Relaxed surfaces of AgZn3GaS5 (P1)

Miller indices refer to the conventional cell with roughly a = 6.4 Å, b = 6.8 Å, c = 10.3 Å, alpha = 70.9°, beta = 90.0°, gamma = 90.0°. A slab's termination, or an adsorbate's site, needn't be the most stable one. Unless it was free, the lattice is the bulk crystal's, which may come from another functional.

A (01-2) slab (8 Ag, 8 Ga, 40 S and 24 Zn atoms), relaxed in r2SCAN with the first 40 atoms held:
80
Lattice="6.3648 0 0 -0.0112 19.3674 0 0 0 25.8476" pbc="T T F"
S 4.086 7.658 10.56
Zn 0.006 11.649 10.616
S 4.017 11.786 10.623
S 3.8 19.316 10.634
S 4.002 3.899 10.72
Zn 6.357 3.878 10.672
Ga 0.004 7.799 10.673
Zn 0.009 15.463 10.739
Ag 6.338 19.364 10.708
S 4.02 15.478 10.848
Zn 3.212 1.939 11.745
S 0.829 5.891 11.727
S 0.902 13.512 11.676
Zn 3.235 5.853 11.776
S 0.613 9.695 11.789
Ag 3.151 9.683 11.81
Ga 3.188 13.581 11.787
S 0.855 2.081 11.928
S 0.821 17.288 11.895
Zn 3.13 17.398 11.872
S 4.091 1.851 13.92
Ga 0.009 1.991 14.032
Zn 0.011 5.842 13.976
S 4.022 5.979 13.982
S 3.805 13.508 13.994
Zn 6.351 17.438 14.032
Zn 0.014 9.655 14.098
Ag 6.343 13.556 14.067
S 3.996 17.459 14.08
S 4.025 9.671 14.208
S 0.907 7.704 15.036
Zn 3.24 0.045 15.136
S 0.834 0.083 15.087
S 0.618 3.888 15.148
Ga 3.193 7.773 15.147
Zn 3.206 15.499 15.105
Ag 3.156 3.875 15.17
Zn 3.135 11.591 15.232
S 0.826 11.48 15.255
S 0.849 15.641 15.288
S 3.613 5.75 7.122
S 3.989 13.43 7.074
S 3.907 17.608 7.187
S 3.913 9.672 7.318
S 3.962 1.928 7.442
Ag 5.946 5.78 7.791
Zn 6.03 9.682 7.912
Ga 5.971 13.565 7.885
Zn 5.995 17.446 7.862
Zn 6.117 1.876 8.028
S 0.889 19.288 8.243
Zn 3.297 7.634 8.307
Ga 3.227 0.012 8.396
Zn 3.204 3.952 8.44
Zn 3.306 11.608 8.373
S 0.816 11.696 8.361
S 0.664 15.456 8.436
Ag 3.241 15.494 8.402
S 0.844 3.75 8.56
S 0.856 7.876 8.56
S 4.032 0.195 17.326
S 3.845 7.758 17.343
S 4.064 15.418 17.29
S 4.02 11.602 17.416
Ga 0.04 15.563 17.43
Zn 0.079 19.338 17.356
Zn 0.064 3.931 17.474
Zn 0.081 11.591 17.48
S 4.036 3.98 17.637
Ag 0.084 7.862 17.597
Ga 2.94 2.08 17.789
Zn 2.927 13.528 17.885
Zn 2.711 5.888 18.009
Zn 2.753 9.729 17.998
Ag 2.799 17.45 18.003
S 0.859 1.908 18.419
S 0.776 13.674 18.466
S 0.431 17.457 18.598
S 0.682 5.666 18.747
S 0.758 9.921 18.863

A (021) slab (12 Ag, 12 Ga, 60 S and 36 Zn atoms), relaxed in r2SCAN with the first 40 atoms held:
120
Lattice="6.3648 0 0 0.0034 19.3976 0 0 0 32.4945" pbc="T T F"
S 0.844 13.565 13.909
Zn 3.223 1.903 13.986
S 0.865 2.133 13.954
S 0.628 5.825 14
Ag 3.166 5.837 14.021
Zn 3.249 13.589 13.967
S 0.922 17.338 13.993
Ga 3.207 17.469 13.989
Zn 3.15 9.755 14.08
S 0.842 9.72 14.187
S 4.037 15.563 14.96
Ag 6.36 0.033 15.15
S 4.101 3.743 15.15
Ga 0.019 3.91 15.084
Zn 0.007 11.646 15.125
S 4.017 11.698 15.13
Zn 0.026 15.489 15.076
Zn 0.03 7.806 15.189
S 4.041 7.908 15.231
S 3.825 19.344 15.154
S 0.845 3.869 17.264
Zn 3.25 3.893 17.321
S 0.923 7.642 17.348
Ga 3.208 7.773 17.343
Zn 3.227 11.605 17.341
S 0.869 11.835 17.309
Zn 3.151 0.059 17.434
S 0.632 15.527 17.354
Ag 3.17 15.539 17.376
S 0.843 0.024 17.541
S 4.038 5.867 18.315
Zn 0.027 5.793 18.43
Ga 0.023 13.612 18.439
Zn 0.007 1.95 18.479
S 4.018 2.002 18.485
S 3.826 9.648 18.509
Ag 6.364 9.735 18.504
S 4.106 13.444 18.504
Zn 0.034 17.508 18.544
S 4.045 17.61 18.585
S 0.774 2.138 7.152
S 0.452 5.833 7.228
S 0.734 13.541 7.237
S 0.821 17.329 7.23
S 0.753 9.712 7.4
Ag 2.83 5.802 7.806
Zn 2.828 1.857 7.915
Zn 2.837 13.591 7.908
Zn 2.878 9.794 7.988
Ga 2.829 17.397 7.993
S 4.055 15.531 8.145
Ga 0.043 3.926 8.322
Zn 0.085 15.438 8.341
Ag 0.063 0.077 8.416
Zn 0.066 7.751 8.441
Zn 0.056 11.667 8.402
S 4.062 3.707 8.453
S 4.01 11.718 8.514
S 4.017 7.908 8.562
S 3.868 19.298 8.567
S 0.831 3.859 10.575
Zn 3.219 3.909 10.626
S 0.86 11.803 10.647
Ag 3.157 15.551 10.591
S 0.901 7.641 10.658
Ga 3.183 7.739 10.687
Zn 3.207 11.605 10.745
S 0.618 15.542 10.654
S 0.847 0.027 10.86
Zn 3.149 0.079 10.871
S 4.047 5.846 11.63
Zn 0.04 5.775 11.722
Ga 0.03 13.609 11.732
Zn 0.02 1.971 11.776
S 4.028 2.024 11.8
S 3.82 9.634 11.83
Ag 6.341 9.709 11.81
S 4.094 13.482 11.796
Zn 0.043 17.51 11.849
S 4.051 17.585 11.874
S 0.875 2.091 20.639
S 0.864 13.575 20.605
Zn 3.244 1.873 20.695
S 0.628 5.85 20.682
Ag 3.147 5.857 20.709
Zn 3.271 13.604 20.676
S 0.928 17.389 20.686
Ga 3.231 17.487 20.712
Zn 3.179 9.771 20.789
S 0.87 9.726 20.87
Ga 0.004 3.897 21.675
Zn 0.024 15.525 21.676
S 4.043 15.565 21.675
S 4.091 3.759 21.783
Zn 0.013 11.639 21.776
S 4.032 11.711 21.825
Zn 0.014 7.842 21.861
S 4.039 7.907 21.898
S 3.817 19.353 21.891
Ag 6.353 0.038 21.956
S 0.836 3.833 23.866
Zn 3.303 3.864 23.999
S 0.896 7.677 24.037
S 0.895 11.874 23.965
S 0.684 15.583 23.954
Ga 3.237 7.815 24.051
Zn 3.334 11.591 24.098
Ag 3.249 15.609 24.204
Zn 3.236 0.022 24.292
S 0.892 19.395 24.347
Zn 6.051 1.864 24.55
Zn 6.134 5.781 24.476
Ga 6.054 13.667 24.527
Ag 6.029 9.812 24.661
Zn 5.974 17.547 24.685
S 3.975 5.862 25.04
S 3.953 2.049 25.206
S 3.665 9.638 25.277
S 4.066 13.435 25.313
S 3.948 17.628 25.48

A (011) slab (4 Ag, 4 Ga, 20 S and 12 Zn atoms), relaxed in r2SCAN+rVV10 with the first 16 atoms held:
40
Lattice="6.3168 0 0 0.0045 10.1546 0 0 0 26.0184" pbc="T T F"
S 0.902 2.04 10.939
Ga 3.178 2.158 10.894
Ag 6.3 4.37 11.328
S 3.796 4.3 11.38
S 0.845 8.642 12.094
Zn 3.218 8.681 12.131
S 4.007 0.686 12.43
Zn 0.018 0.656 12.55
Zn 3.127 5.139 13.469
S 0.84 5.134 13.573
Zn 0.005 7.238 13.834
S 3.993 7.29 13.826
S 0.624 1.446 14.656
Ag 3.128 1.454 14.689
Zn 0.027 3.674 15.132
S 4.017 3.777 15.129
S 0.81 2.887 7.197
S 3.993 5.233 7.517
Zn 2.942 3.273 7.711
Zn 6.099 4.688 8.047
S 0.505 9.357 8.225
Zn 0.109 1.381 8.807
Ag 2.863 9.546 8.804
S 4.028 1.604 8.86
Zn 3.23 5.771 9.611
S 0.893 5.965 9.584
Ga 0.031 8.05 9.953
S 4.072 7.851 10.166
S 0.892 8.1 15.806
Zn 3.228 7.795 15.962
Ga 0.05 10.127 16.285
S 4.093 9.942 16.397
S 0.909 4.281 17.229
Ga 3.235 4.449 17.174
Ag 5.99 6.461 17.183
Zn 2.983 1.132 17.81
S 3.646 6.535 17.824
Zn 6.139 2.595 18.229
S 0.846 0.588 18.346
S 3.975 2.924 18.758

A (01-1) slab (6 Ag, 6 Ga, 30 S and 18 Zn atoms), relaxed in r2SCAN+rVV10 with the first 24 atoms held:
60
Lattice="6.3168 0 0 -0.0042 13.8171 0 0 0 27.9049" pbc="T T F"
S 0.837 10.159 11.44
Zn 3.209 10.141 11.491
S 3.791 4.207 11.807
Ag 6.296 4.284 11.849
Zn 3.193 6.381 12.388
S 0.862 6.563 12.523
Zn 0.022 0.54 12.816
S 4.012 0.586 12.909
Zn 3.123 2.664 13.446
S 0.836 2.568 13.486
Zn 0.014 10.657 13.599
S 4.003 10.778 13.576
S 0.898 12.7 14.178
Ga 3.174 12.791 14.266
S 4.058 6.814 14.499
Ga 0.013 6.978 14.577
S 0.62 9.078 15.202
Ag 3.124 9.051 15.223
Zn 0 3.216 15.504
S 3.989 3.244 15.548
S 0.841 5.385 16.047
Zn 3.214 5.367 16.098
S 3.792 13.249 16.414
Ag 6.296 13.326 16.456
S 3.666 8.874 7.04
Ag 5.976 9.32 7.672
S 0.834 11.505 7.848
Zn 2.889 10.619 8.117
S 3.954 5.314 8.209
Zn 3.184 7.446 8.729
S 3.921 1.735 8.806
Zn 6.099 5.443 8.803
S 0.838 7.397 8.881
Zn 6 1.702 9.538
S 0.907 3.614 9.515
Ga 3.219 3.702 9.605
S 4.014 11.625 9.913
Ga 6.304 11.722 9.881
Ag 3.15 0.116 10.541
S 0.636 13.807 10.66
Zn 6.302 8.034 10.89
S 3.975 8.008 10.955
Zn 3.183 1.618 16.977
S 0.843 1.803 17.141
Zn 0.043 9.545 17.413
S 4.038 9.729 17.52
S 0.822 11.58 18.116
Zn 3.098 11.797 18.122
Zn 0.119 5.85 18.243
S 4.035 6.031 18.184
Ga 2.956 7.957 18.187
S 0.89 7.961 18.897
S 4.032 2.119 19.118
Ga 0.038 2.322 19.212
Ag 2.768 4.232 19.353
Zn 6.039 12.766 19.667
S 0.427 4.391 19.969
Zn 2.938 0.407 20.128
S 3.934 12.241 20.228
S 0.769 0.713 20.675

A (010) slab (4 Ag, 4 Ga, 20 S and 12 Zn atoms), relaxed in r2SCAN+rVV10 with the first 16 atoms held:
40
Lattice="6.3168 0 0 0.0002 10.1486 0 0 0 25.9995" pbc="T T F"
Zn 3.193 10.121 10.843
S 0.862 0.196 10.881
S 3.791 7.92 11.312
Ag 6.296 8.008 11.314
S 0.62 3.653 12.125
Ag 3.124 3.639 12.156
S 4.057 1.317 12.527
Ga 0.013 1.498 12.522
Zn 3.123 7.29 13.472
S 0.836 7.223 13.552
Zn 0.022 5.111 13.876
S 4.012 5.194 13.937
S 0.841 0.746 14.555
Zn 3.213 0.753 14.608
Zn 0 8.715 15.056
S 3.989 8.761 15.082
S 0.767 9.522 7.145
S 3.974 7.322 7.623
Zn 2.899 9.309 7.736
Zn 6.146 7.756 8.132
S 0.767 2.996 8.177
S 4.01 0.834 8.813
Zn 0.092 0.899 8.762
Zn 2.852 2.814 8.883
S 0.893 6.385 9.564
Ga 3.164 6.54 9.609
Zn 0.036 4.233 9.947
S 4.019 4.457 9.899
S 0.903 4.27 15.829
Ga 3.192 4.447 15.948
S 4.011 2.298 16.143
Zn 0.033 2.202 16.3
Ag 6.007 6 17.165
Zn 3.295 7.902 17.207
S 0.882 8.182 17.163
S 3.656 5.694 17.728
Ag 2.939 1.032 18.02
Ga 6.041 9.74 18.288
S 0.568 1.597 18.453
S 4.056 9.195 18.983

A (012) slab (6 Ag, 6 Ga, 30 S and 18 Zn atoms), relaxed in r2SCAN+rVV10 with the first 24 atoms held:
60
Lattice="6.3168 0 0 0.0089 13.8303 0 0 0 27.9155" pbc="T T F"
S 0.845 13.73 11.494
Zn 3.218 13.782 11.51
S 4.012 5.991 11.803
Zn 0.022 5.9 11.852
S 0.619 3.699 12.437
Ag 3.124 3.72 12.463
Ag 6.3 9.575 12.748
S 3.796 9.536 12.827
Ga 3.178 7.406 13.364
S 0.902 7.322 13.458
S 3.993 13.31 13.652
Zn 6.321 13.267 13.682
Zn 3.127 11.231 14.308
S 0.84 11.274 14.403
Ga 0.013 3.151 14.559
S 4.057 3.08 14.725
S 0.862 1.114 15.049
Zn 3.193 0.986 15.236
S 4.007 6.79 15.4
Zn 0.018 6.818 15.521
S 0.841 4.678 16.097
Zn 3.213 4.73 16.113
S 4.017 10.77 16.405
Zn 0.027 10.679 16.454
S 3.946 1.314 7.056
Zn 6.007 0.874 7.765
S 0.558 12.627 7.785
S 3.65 4.82 8.088
Ag 2.931 13.19 8.177
Ga 3.221 2.706 8.668
Ag 5.988 4.694 8.687
S 0.888 2.536 8.817
S 3.964 8.544 8.935
Zn 3.199 6.469 9.597
Zn 6.061 8.442 9.615
S 0.875 6.52 9.835
Ga 0.019 12.196 9.891
S 4.062 12.112 10.156
Zn 3.23 9.97 10.524
S 0.9 10.191 10.498
S 3.984 2.016 10.795
Zn 6.312 2.032 10.878
S 0.646 8.469 17.076
Ag 3.19 8.468 17.142
S 3.859 0.515 17.435
Ag 0.09 0.867 17.414
Ga 3.185 12.236 17.929
S 0.889 12.233 18.007
Zn 0.067 4.115 18.294
S 3.99 4.165 18.262
Zn 2.741 2.193 18.489
Zn 2.925 5.892 19.206
Ga 0.066 7.862 19.179
S 0.746 2.248 19.378
S 4.094 7.8 19.523
Zn 6.148 11.168 19.665
S 0.777 5.827 19.785
Zn 2.935 9.677 19.992
S 3.97 11.677 20.028
S 0.808 9.416 20.707

A (001) slab (4 Ag, 4 Ga, 20 S and 12 Zn atoms), relaxed in r2SCAN+rVV10 with the first 16 atoms held:
40
Lattice="6.3168 0 0 0.0044 6.6348 0 0 0 31.7692" pbc="T T F"
S 0.832 2.106 13.034
Zn 3.204 2.154 13.009
Ga 0.008 6.574 12.986
S 4.048 0.003 13.155
S 0.857 5.446 14.751
S 3.979 3.3 14.879
Zn 6.308 3.29 14.931
Zn 3.188 5.484 14.975
Zn 3.114 2.257 16.794
S 0.826 2.354 16.832
Ag 6.291 6.618 16.819
S 3.782 0.01 16.903
S 4.003 3.38 18.624
Zn 0.013 3.349 18.723
Ga 3.169 5.483 18.767
S 0.893 5.487 18.893
S 0.827 5.934 7.02
S 3.79 3.324 7.289
Ag 6.168 3.809 7.726
Zn 2.832 5.315 7.681
Zn 0.042 0.067 8.978
S 4.025 0.109 9.053
Ga 3.197 2.22 9.12
S 0.91 2.201 9.335
Ag 3.115 5.531 11.039
S 3.993 3.152 11.11
Zn 6.31 3.289 11.112
S 0.609 5.535 11.081
Ag 3.124 2.215 20.646
S 0.615 2.174 20.73
S 3.987 6.452 20.705
Zn 6.309 6.56 20.665
Ga 6.305 3.244 22.613
S 0.819 5.42 22.646
Zn 3.203 5.498 22.651
S 4.027 3.342 22.773
Zn 6.025 0.224 24.046
Zn 2.953 1.799 23.993
S 0.773 2.184 24.487
S 3.901 6.516 24.619

A (101) slab (4 Ag, 4 Ga, 20 S and 12 Zn atoms), relaxed in r2SCAN+rVV10 with the first 15 atoms held:
40
Lattice="6.6348 0 0 3.3041 11.4883 0 0 0 24.5517" pbc="T T F"
Ga 3.265 4.787 10.395
S 3.334 9.455 10.43
Ga 8.807 11.352 10.94
S 5.433 4.373 11.112
Zn 6.616 6.42 11.453
S 6.706 10.773 11.559
Ag 2.224 1.485 11.946
S 2.139 5.795 12.076
Ag 3.31 8.008 12.475
S 6.473 0.989 12.674
Zn 5.483 3.048 13.08
S 5.681 7.548 13.197
Zn 6.676 9.575 13.557
S 3.332 2.704 13.866
Zn 2.177 4.699 14.146
S 6.423 4.341 7.197
S 5.948 10.837 7.675
Ag 0.478 0.221 7.917
Zn 5.544 6.044 8.177
S 3.259 6.066 8.515
Zn 3.19 1.26 8.678
S 5.432 1.299 9.164
Zn 6.548 3.415 9.192
Zn 8.828 7.818 9.392
S 6.572 7.665 9.488
Zn 5.617 9.802 9.71
S 2.128 2.869 9.87
S 8.829 9.215 14.404
S 6.618 4.211 14.739
Zn 9.825 11.346 14.744
Zn 5.541 6.288 15.141
S 5.493 11.031 15.057
Ga 3.318 1.494 15.833
S 3.359 5.841 15.841
Ga 8.575 7.51 15.832
Zn 6.93 2.595 16.381
S 5.425 0.882 16.475
Ag 5.888 9.247 16.524
S 6.761 7.114 17.017
S 2.2 2.422 17.469

A (-211) slab (8 Ag, 8 Ga, 40 S and 24 Zn atoms), relaxed in r2SCAN+rVV10 with the first 30 atoms held:
80
Lattice="10.1546 0 0 4.3498 14.0418 0 0 0 25.4511" pbc="T T F"
Zn 8.759 0.066 10.595
S 4.48 5.549 10.788
Zn 5.02 7.798 10.937
Ag 5.065 1.198 11.087
S 11.011 13.278 11.144
S 10.735 6.811 11.383
Zn 11.611 8.968 11.501
Zn 1.38 2.289 11.634
S 2.741 0.405 11.681
S 7.247 7.954 11.686
Zn 8.038 10.107 12.094
S 9.383 1.58 12.245
Zn 7.993 3.443 12.316
S 3.559 8.825 12.365
Ag 4.324 11.214 12.611
Ga 4.361 4.565 12.84
S 5.833 2.819 12.889
S 10.206 10.143 13.034
S 2.219 3.852 13.172
Ga 10.871 12.358 13.225
Zn 10.933 5.665 13.415
S 6.654 11.147 13.608
Zn 7.193 13.397 13.757
Ag 7.238 6.797 13.907
S 8.834 4.835 13.964
S 12.908 12.41 14.203
Zn 9.435 0.525 14.321
S 4.915 6.004 14.501
Zn 3.554 7.887 14.454
S 9.421 13.552 14.506
S 5.884 5.679 7.18
S 2.172 6.678 7.199
S 10.294 12.937 7.366
Ga 4.273 6.997 7.682
S 6.562 13.899 7.874
Ga 6.45 0.8 8.196
S 8.866 7.418 8.192
Zn 11 8.11 8.283
S 8.651 1.115 8.473
Zn 2.827 1.82 8.597
Ag 7.454 9.357 8.671
S 5.056 2.426 8.817
S 4.965 8.861 8.801
Zn 9.406 3.073 9.231
Zn 5.869 4.615 9.16
S 11.502 10.016 9.422
Zn 3.543 10.511 9.388
Zn 10.108 11.986 9.391
S 1.447 3.364 9.55
Ag 2.211 5.85 9.632
Ga 6.558 13.063 9.893
S 8.01 11.285 10.093
S 7.988 4.552 10.254
Ga 8.709 6.794 10.334
S 4.408 12.318 10.38
Zn 5.566 1.756 14.936
S 11.586 7.121 15.095
S 1.381 0.431 15.203
Zn 10.404 9.158 15.259
Ag 2.174 2.929 15.571
S 8.073 8.551 15.612
S 7.935 1.801 15.667
Ga 6.585 10.293 15.72
S 4.412 9.583 15.911
Ga 8.758 3.978 16.096
Zn 12.933 11.293 16.33
Ag 9.385 12.008 16.449
S 4.38 2.461 16.642
Zn 4.856 4.648 16.682
Zn 7.299 6.842 16.674
Zn 1.811 5.642 16.879
Zn 5.577 13.057 16.942
S 11.056 10.322 17.045
Zn 8.522 0.37 17.166
S 10.641 3.852 17.228
S 7.139 4.868 17.477
Ag 4.202 7.844 17.459
S 7.125 11.549 17.47
S 13.767 12.718 18.076
S 3.573 5.755 18.257

A (210) slab (8 Ag, 8 Ga, 40 S and 24 Zn atoms), relaxed in r2SCAN+rVV10 with the first 29 atoms held:
80
Lattice="10.1486 0 0 -4.3257 14.0414 0 0 0 25.5097" pbc="T T F"
Ga 1.449 5.779 10.741
S 7.24 0.31 10.881
Zn 1.49 12.465 10.909
S 7.211 6.855 11.108
Zn 8.013 4.683 11.315
Ag -2.185 11.258 11.476
S -0.593 13.23 11.514
S 3.556 5.885 11.616
Ag 4.347 3.479 11.843
Ga 4.325 10.194 12.05
S 0.065 4.533 12.06
S 5.627 12.042 12.071
Zn 0.695 2.302 12.433
S 2.17 10.821 12.413
Zn 0.712 8.989 12.666
S 6.668 3.567 12.844
Zn 7.232 1.328 13.024
Zn 7.256 7.925 13.177
S -1.4 9.644 13.247
S 2.792 2.286 13.437
Ga 3.612 0.178 13.563
Zn 3.653 6.863 13.731
S 5.077 8.75 13.702
S 9.373 1.253 13.93
Zn 5.85 13.123 14.137
Ag -0.022 5.656 14.298
S 1.57 7.628 14.335
S 5.718 0.283 14.438
Ag 2.184 11.918 14.665
S 6.647 0.863 7.101
S -1.327 6.83 7.42
S -1.59 13.589 7.656
Zn 2.886 12.943 7.882
Zn 7.208 5.496 7.986
S 5.012 5.995 8.001
S 5.086 12.554 8.211
Ga -0.824 11.777 8.423
S 1.57 5.012 8.644
Zn 3.699 4.32 8.696
S 1.379 11.421 8.787
Ag 0.081 3.102 9.037
Zn 5.91 10.663 8.989
Ga 6.485 1.759 9.084
S -2.061 10.082 9.198
S 7.796 3.613 9.265
Zn -1.454 7.709 9.413
Ag 2.163 9.144 9.408
S 4.338 2.359 9.635
Zn 2.867 0.549 9.689
S 4.551 9.145 10.045
Zn 5.103 6.832 10.109
Zn 5.071 13.561 10.273
S 0.789 1.182 10.453
S 0.532 7.857 10.688
Ga 6.593 4.484 14.909
S 7.81 6.447 14.913
S -2.122 13.008 14.93
S 4.399 5.14 15.204
Zn -1.771 10.746 15.194
Zn 3.093 3.17 15.582
S 4.473 12.025 15.686
Zn 5.043 9.683 15.91
Zn 9.344 2.28 16.03
S 0.875 3.886 15.972
S 0.442 10.674 16.132
Ga 1.539 8.677 16.381
Zn 5.762 1.488 16.517
S 7.316 3.218 16.613
Zn -1.968 7.922 16.602
Ag 4.162 6.824 16.817
Ag 2.149 0.491 16.862
S 7.109 9.832 16.891
Zn 0.387 5.676 16.988
Zn 1.357 12.292 17.194
Ga 4.314 13.524 17.323
S 3.837 2.137 17.434
S 3.462 8.974 17.495
S -0.01 7.618 17.824
S -0.08 0.978 17.868
S 2.311 13.884 18.255

A (021) slab (8 Ag, 8 Ga, 40 S and 24 Zn atoms), relaxed in r2SCAN+rVV10 with the first 40 atoms held:
80
Lattice="6.3168 0 0 0.0047 19.1885 0 0 0 25.6321" pbc="T T F"
S 0.841 3.818 10.517
S 0.867 11.694 10.542
Zn 3.213 3.842 10.566
S 0.903 7.553 10.587
Ga 3.178 7.679 10.582
Zn 3.198 11.471 10.58
S 0.624 15.368 10.588
Ag 3.129 15.365 10.622
Zn 3.123 0.057 10.673
S 0.835 0.019 10.77
S 4.007 5.786 11.553
Zn 0 1.922 11.703
S 3.989 1.974 11.713
Zn 0.018 5.719 11.657
S 3.796 9.544 11.742
Ag 6.3 9.628 11.716
S 4.062 13.292 11.732
Ga 0.018 13.461 11.668
Zn 0.027 17.319 11.766
S 4.017 17.417 11.797
S 0.845 13.415 13.835
Zn 3.198 1.88 13.897
S 0.867 2.103 13.86
S 0.624 5.777 13.906
Ag 3.128 5.774 13.94
Zn 3.218 13.44 13.883
S 0.907 17.15 13.904
Ga 3.183 17.276 13.9
Zn 3.127 9.655 13.99
S 0.84 9.617 14.087
S 4.012 15.383 14.871
Ag 6.3 0.036 15.033
S 4.062 3.701 15.049
Ga 0.018 3.87 14.985
Zn 0.005 11.519 15.021
S 3.993 11.571 15.031
Zn 0.023 15.316 14.974
Zn 0.027 7.727 15.084
S 4.017 7.826 15.115
S 3.8 19.142 15.06
S 0.76 2.119 7.052
S 0.448 5.773 7.141
S 0.716 13.407 7.123
S 0.798 17.138 7.123
S 0.743 9.603 7.289
Ag 2.81 5.733 7.736
Zn 2.809 1.852 7.808
Zn 2.805 13.455 7.81
Zn 2.861 9.679 7.868
Ga 2.8 17.202 7.884
S 4.017 15.36 8.151
Ag 0.091 0.081 8.349
Ga 0.061 3.886 8.269
Zn 0.071 11.546 8.311
Zn 0.085 15.27 8.285
S 4.043 3.668 8.395
Zn 0.088 7.668 8.38
S 3.994 11.594 8.386
S 3.862 19.09 8.43
S 4.006 7.82 8.469
S 0.839 3.783 17.148
S 0.888 11.735 17.189
S 0.696 15.406 17.208
Zn 3.282 3.812 17.25
S 0.889 7.593 17.255
Ga 3.219 7.728 17.262
Zn 3.31 11.462 17.299
Zn 3.211 0.005 17.443
Ag 3.254 15.432 17.356
S 0.876 19.167 17.45
Zn 6.081 5.722 17.741
Zn 5.991 1.815 17.781
Ga 5.997 13.508 17.778
Ag 5.968 9.697 17.878
Zn 5.915 17.36 17.892
S 3.931 5.798 18.299
S 3.904 1.993 18.452
S 3.62 9.536 18.51
S 4.009 13.285 18.552
S 3.895 17.428 18.687

A (013) slab (8 Ag, 8 Ga, 40 S and 24 Zn atoms), relaxed in r2SCAN+rVV10 with the first 40 atoms held:
80
Lattice="6.3168 0 0 0.0133 19.1697 0 0 0 25.669" pbc="T T F"
S 4.007 9.435 10.521
S 4.017 13.539 10.541
S 3.984 1.918 10.579
Zn 6.313 1.883 10.618
Ga 0.013 5.7 10.578
Zn 0.018 9.491 10.631
Zn 0.027 13.463 10.61
Ag 6.304 17.245 10.598
S 3.8 17.226 10.684
S 4.057 5.67 10.756
S 0.862 3.84 11.542
Zn 3.118 0.057 11.715
S 0.841 7.552 11.704
Zn 3.213 7.606 11.707
S 0.624 11.466 11.707
Ag 3.128 11.493 11.727
Ga 3.182 15.287 11.716
S 0.831 0.122 11.796
Zn 3.193 3.76 11.754
S 0.907 15.228 11.828
S 4.011 15.179 13.841
Zn 0.018 0.037 13.931
S 4.008 0.113 13.861
Ag 6.295 3.82 13.919
Zn 6.317 7.627 13.939
S 3.988 7.662 13.899
Ga 0.017 11.444 13.898
S 3.791 3.801 14.004
Zn 0.022 15.235 13.951
S 4.062 11.414 14.077
S 0.866 9.584 14.863
Ga 3.173 1.862 15.037
Zn 3.123 5.801 15.035
S 0.845 13.296 15.025
Zn 3.218 13.35 15.028
S 0.628 17.21 15.028
Ag 3.133 17.237 15.048
S 0.898 1.802 15.148
S 0.835 5.866 15.117
Zn 3.197 9.504 15.075
S 3.828 3.617 6.954
S 3.913 7.818 7.052
S 3.637 11.48 7.229
S 3.895 15.326 7.156
S 3.983 19.084 7.362
Zn 5.837 3.803 7.76
Zn 5.971 7.661 7.806
Ag 5.981 11.486 7.832
Zn 5.981 15.322 7.844
Ga 6.073 19.119 7.936
S 0.897 17.258 8.124
Zn 3.269 1.943 8.34
Ag 3.264 5.704 8.29
Ga 3.238 9.563 8.313
Zn 3.188 13.441 8.321
S 0.806 1.873 8.362
S 0.676 5.672 8.388
Zn 3.265 17.107 8.407
S 0.901 9.429 8.487
S 0.857 13.555 8.483
S 3.999 1.794 17.15
S 4.048 5.88 17.199
S 3.97 13.333 17.235
Ga 0.052 17.234 17.243
Zn 0.081 1.91 17.347
Ag 0.134 9.585 17.344
S 3.868 9.554 17.317
Zn 0.045 13.318 17.322
Zn 0.17 5.64 17.371
S 4.069 17.17 17.496
Zn 2.912 15.258 17.745
Zn 2.892 19.097 17.702
Ga 2.829 7.62 17.831
Ag 2.738 3.884 17.9
Zn 2.724 11.457 17.891
S 0.756 15.342 18.276
S 0.773 19.044 18.385
S 0.424 3.741 18.586
S 0.85 7.506 18.638
S 0.706 11.658 18.679

A (01-2) slab (8 Ag, 8 Ga, 40 S and 24 Zn atoms), relaxed in r2SCAN+rVV10 with the first 40 atoms held:
80
Lattice="6.3168 0 0 -0.0085 19.1539 0 0 0 25.7149" pbc="T T F"
S 4.049 7.572 10.523
Zn 6.308 3.837 10.633
Ga 0.005 7.712 10.638
Zn 0.005 11.518 10.574
S 3.994 11.641 10.58
S 3.778 19.1 10.606
Ag 6.291 0.011 10.665
S 3.98 3.854 10.683
Zn 0.009 15.298 10.704
S 3.999 15.32 10.805
S 0.889 13.362 11.627
Zn 3.189 1.916 11.693
S 0.832 5.812 11.681
Zn 3.205 5.782 11.727
S 0.611 9.6 11.749
Ga 3.165 13.429 11.734
Ag 3.115 9.569 11.763
S 0.823 17.106 11.842
Zn 3.11 17.209 11.826
S 0.858 2.06 11.868
S 4.053 1.829 13.847
Zn 0.01 5.776 13.898
S 3.998 5.899 13.904
S 3.783 13.357 13.93
Ga 0.009 1.969 13.961
Zn 0.014 9.555 14.027
Ag 6.287 13.422 13.989
Zn 6.304 17.249 13.956
S 3.976 17.266 14.006
S 4.004 9.578 14.128
S 0.836 0.07 15.005
S 0.894 7.62 14.95
Zn 3.185 15.328 15.017
Zn 3.209 0.04 15.05
Ag 3.12 3.827 15.087
S 0.615 3.858 15.073
Ga 3.169 7.687 15.057
Zn 3.114 11.466 15.15
S 0.827 11.363 15.165
S 0.854 15.472 15.192
S 3.954 13.281 7.013
S 3.579 5.681 7.06
S 3.866 17.403 7.131
S 3.88 9.561 7.256
S 3.926 1.906 7.392
Ag 5.893 5.728 7.758
Ga 5.925 13.414 7.843
Zn 5.941 17.24 7.827
Zn 5.985 9.569 7.867
Zn 6.07 1.86 7.992
S 0.882 19.068 8.222
Zn 3.283 7.545 8.269
Zn 3.281 11.479 8.337
S 0.82 11.559 8.328
Ga 3.205 0.003 8.368
Zn 3.192 3.91 8.409
S 0.676 15.283 8.41
Ag 3.233 15.312 8.387
S 0.845 3.721 8.529
S 0.862 7.782 8.536
S 4.011 0.194 17.229
S 3.833 7.677 17.243
S 4.038 15.255 17.193
S 4.002 11.466 17.325
Ga 0.05 15.392 17.337
Zn 0.09 19.124 17.268
Zn 0.067 3.912 17.393
Zn 0.091 11.454 17.388
S 4.008 3.961 17.538
Ag 0.098 7.785 17.455
Ga 2.917 2.068 17.695
Zn 2.91 13.378 17.802
Zn 2.68 5.845 17.939
Zn 2.732 9.616 17.916
Ag 2.773 17.267 17.906
S 0.847 1.895 18.344
S 0.769 13.518 18.392
S 0.423 17.266 18.53
S 0.664 5.626 18.696
S 0.747 9.803 18.795
